Relaxed surfaces of MnCoCuGe2 (Pmma)

Miller indices refer to the conventional cell with roughly a = 4.9 Å, b = 3.9 Å, c = 6.7 Å. A slab's termination, or an adsorbate's site, needn't be the most stable one. Unless it was free, the lattice is the bulk crystal's, which may come from another functional.

A (010) slab (6 Co, 6 Cu, 12 Ge and 6 Mn atoms), relaxed in PBEsol with the first 10 atoms held:
30
Lattice="4.9319 0 0 0 6.6887 0 0 0 23.9572" pbc="T T F"
Ge 1.233 0.782 11.011
Cu 0 3.344 11.011
Cu 2.466 3.344 11.011
Ge 3.699 5.907 11.011
Co 0 0 12.946
Co 2.466 0 12.946
Ge 3.699 1.997 12.946
Mn 1.233 2.304 12.946
Mn 3.699 4.385 12.946
Ge 1.233 4.691 12.946
Ge 1.233 0.776 7.111
Cu 0 3.341 7.132
Cu 2.466 3.341 7.132
Ge 3.699 5.914 7.111
Mn 1.233 2.306 9.039
Mn 3.699 4.382 9.037
Co 0 0 9.12
Co 2.466 0 9.12
Ge 3.699 1.985 9.057
Ge 1.233 4.703 9.056
Ge 1.233 0.809 14.854
Ge 3.699 5.88 14.854
Cu 0 3.344 14.965
Cu 2.466 3.344 14.965
Co 0 0.001 16.648
Co 2.466 0.001 16.648
Mn 1.233 2.283 16.941
Mn 3.699 4.406 16.94
Ge 3.699 1.916 17.054
Ge 1.233 4.774 17.053

A (001) slab (4 Co, 4 Cu, 8 Ge and 4 Mn atoms, net moment 0.5 μB), relaxed in PBEsol with the first 8 atoms held:
20
Lattice="3.8709 0 0 0 4.9319 0 0 0 26.442" pbc="T T F"
Cu 1.935 0 11.266
Cu 1.935 2.466 11.266
Mn 0 3.699 12.307
Ge 0 1.233 12.613
Ge 1.935 3.699 13.829
Co 0 0 14.611
Co 0 2.466 14.611
Ge 1.935 1.233 15.393
Ge 1.935 3.699 7.371
Co 0 2.479 7.971
Co 0 4.918 7.971
Ge 1.935 1.233 8.553
Ge 0 3.699 9.938
Mn 0 1.233 10.178
Ge 0 3.699 16.635
Mn 0 1.233 16.886
Cu 1.935 2.468 18.076
Cu 1.935 4.93 18.076
Mn 0 3.699 19.135
Ge 0 1.233 19.388

A (011) slab (8 Co, 8 Cu, 16 Ge and 8 Mn atoms, net moment 0.6 μB), relaxed in PBEsol with the first 16 atoms held:
40
Lattice="4.9319 0 0 0 7.728 0 0 0 27.5518" pbc="T T F"
Mn 3.699 3.795 11.403
Ge 1.233 4.06 11.557
Cu 0 1.925 12.557
Cu 2.466 1.925 12.557
Co 0 5.789 12.557
Co 2.466 5.789 12.557
Ge 3.699 7.518 13.558
Mn 1.233 0.055 13.711
Ge 3.699 4.143 13.841
Ge 1.233 5.497 14.624
Mn 3.699 1.856 14.753
Ge 1.233 2.122 14.907
Co 0 3.85 15.907
Co 2.466 3.85 15.907
Cu 0 7.714 15.907
Cu 2.466 7.714 15.907
Ge 3.699 0.599 7.282
Ge 1.233 1.726 7.975
Mn 3.699 5.946 8.041
Ge 1.233 5.882 8.165
Cu 2.468 3.887 9.06
Cu 4.93 3.887 9.06
Co 0.034 7.685 9.261
Co 2.432 7.685 9.261
Ge 3.699 1.765 10.13
Mn 1.233 2.037 10.375
Ge 3.699 6.085 10.524
Ge 1.233 7.461 11.31
Ge 3.699 5.569 16.92
Ge 3.699 2.159 17.135
Mn 1.233 5.863 17.096
Ge 1.233 3.499 17.908
Mn 3.699 7.575 18.254
Ge 1.233 0.05 18.602
Co 2.503 1.941 19.11
Co 4.895 1.941 19.11
Cu 2.481 5.468 19.285
Cu 4.916 5.468 19.285
Ge 3.699 3.551 20.375
Mn 1.233 3.534 20.455

A (013) slab (12 Co, 12 Cu, 24 Ge and 12 Mn atoms), relaxed in PBEsol:
60
Lattice="4.9319 0 0 0 13.4012 0 0 0 24.5168" pbc="T T F"
Ge 3.699 1.16 6.991
Ge 1.233 12.106 7.136
Mn 1.233 1.123 7.359
Cu 0.004 3.42 7.423
Cu 2.462 3.42 7.423
Mn 3.699 5.676 7.413
Ge 1.233 5.561 7.505
Ge 3.699 8.082 7.629
Co 2.475 10.123 7.638
Co 4.923 10.123 7.638
Ge 1.233 8.666 8.971
Ge 3.699 11.15 9.232
Cu 0.003 13.389 9.236
Cu 2.463 13.389 9.236
Mn 3.699 2.172 9.273
Co 0.011 6.652 9.318
Co 2.455 6.652 9.318
Ge 1.233 2.349 9.501
Mn 1.233 11.138 9.479
Ge 3.699 4.625 9.678
Ge 1.233 5.417 10.994
Ge 3.699 7.737 11.025
Mn 3.699 12.331 11.242
Co 0.006 3.328 11.266
Co 2.46 3.328 11.266
Mn 1.233 7.932 11.32
Cu 2.468 10.12 11.416
Cu 4.93 10.12 11.416
Ge 1.233 12.475 11.502
Ge 3.699 1.302 11.601
Ge 1.233 2.053 12.915
Ge 3.699 4.28 13.015
Cu 0.002 6.635 13.1
Cu 2.464 6.635 13.1
Mn 3.699 8.824 13.197
Co 2.472 0.026 13.25
Co 4.926 0.026 13.25
Mn 1.233 4.424 13.274
Ge 1.233 9.018 13.492
Ge 3.699 11.338 13.522
Ge 1.233 12.13 14.839
Ge 3.699 1.005 15.015
Mn 3.699 5.617 15.037
Mn 1.233 1.182 15.243
Co 2.477 10.103 15.199
Co 4.921 10.103 15.199
Cu 2.469 3.366 15.28
Cu 4.929 3.366 15.28
Ge 1.233 5.605 15.285
Ge 3.699 8.09 15.545
Co 0.009 6.632 16.878
Co 2.457 6.632 16.878
Ge 1.233 8.673 16.888
Ge 3.699 11.195 17.012
Mn 1.233 11.08 17.103
Cu 2.47 13.335 17.094
Cu 4.927 13.335 17.094
Mn 3.699 2.231 17.158
Ge 3.699 4.649 17.38
Ge 1.233 2.194 17.525

A (010) slab (12 Co, 12 Cu, 24 Ge and 12 Mn atoms), relaxed in PBEsol:
60
Lattice="4.9319 0 0 0 13.3774 0 0 0 25.8926" pbc="T T F"
Ge 1.233 7.591 7.235
Cu 0 10.031 7.161
Cu 2.466 10.031 7.161
Ge 3.699 12.477 7.235
Ge 3.699 1.958 8.811
Ge 1.233 4.731 8.812
Mn 1.233 2.263 8.918
Mn 3.699 4.425 8.919
Ge 3.699 8.626 9.012
Ge 1.233 11.44 9.011
Co 0.002 0.01 9.14
Co 2.464 0.01 9.14
Co 2.467 6.679 9.139
Co 4.93 6.679 9.139
Mn 1.233 9.075 9.139
Mn 3.699 10.992 9.137
Cu 0 3.343 10.871
Cu 2.466 3.343 10.871
Ge 1.233 0.79 11.009
Ge 3.699 5.9 11.008
Ge 1.233 7.481 11.021
Ge 3.699 12.585 11.021
Cu 0 10.035 11.086
Cu 2.466 10.035 11.086
Co 0 0 12.946
Co 2.466 0 12.946
Ge 3.699 1.995 12.876
Mn 1.233 2.32 12.868
Mn 3.699 4.368 12.867
Ge 1.233 4.693 12.875
Co 0 6.689 12.946
Co 2.466 6.689 12.946
Ge 3.699 8.684 13.017
Mn 1.233 9.009 13.024
Mn 3.699 11.057 13.026
Ge 1.233 11.382 13.018
Cu 0 3.346 14.807
Cu 2.466 3.346 14.807
Ge 1.233 0.792 14.871
Ge 3.699 5.896 14.872
Ge 1.233 7.478 14.884
Ge 3.699 12.588 14.884
Cu 0 10.032 15.021
Cu 2.466 10.032 15.021
Mn 1.233 2.386 16.754
Mn 3.699 4.303 16.756
Co 0.002 6.698 16.753
Co 2.464 6.698 16.753
Co 2.467 13.368 16.754
Co 4.93 13.368 16.754
Ge 3.699 1.938 16.881
Ge 1.233 4.751 16.882
Mn 1.233 8.952 16.975
Mn 3.699 11.114 16.974
Ge 3.699 8.646 17.082
Ge 1.233 11.42 17.081
Ge 1.233 0.902 18.658
Cu 0 3.343 18.732
Cu 2.466 3.343 18.732
Ge 3.699 5.789 18.658
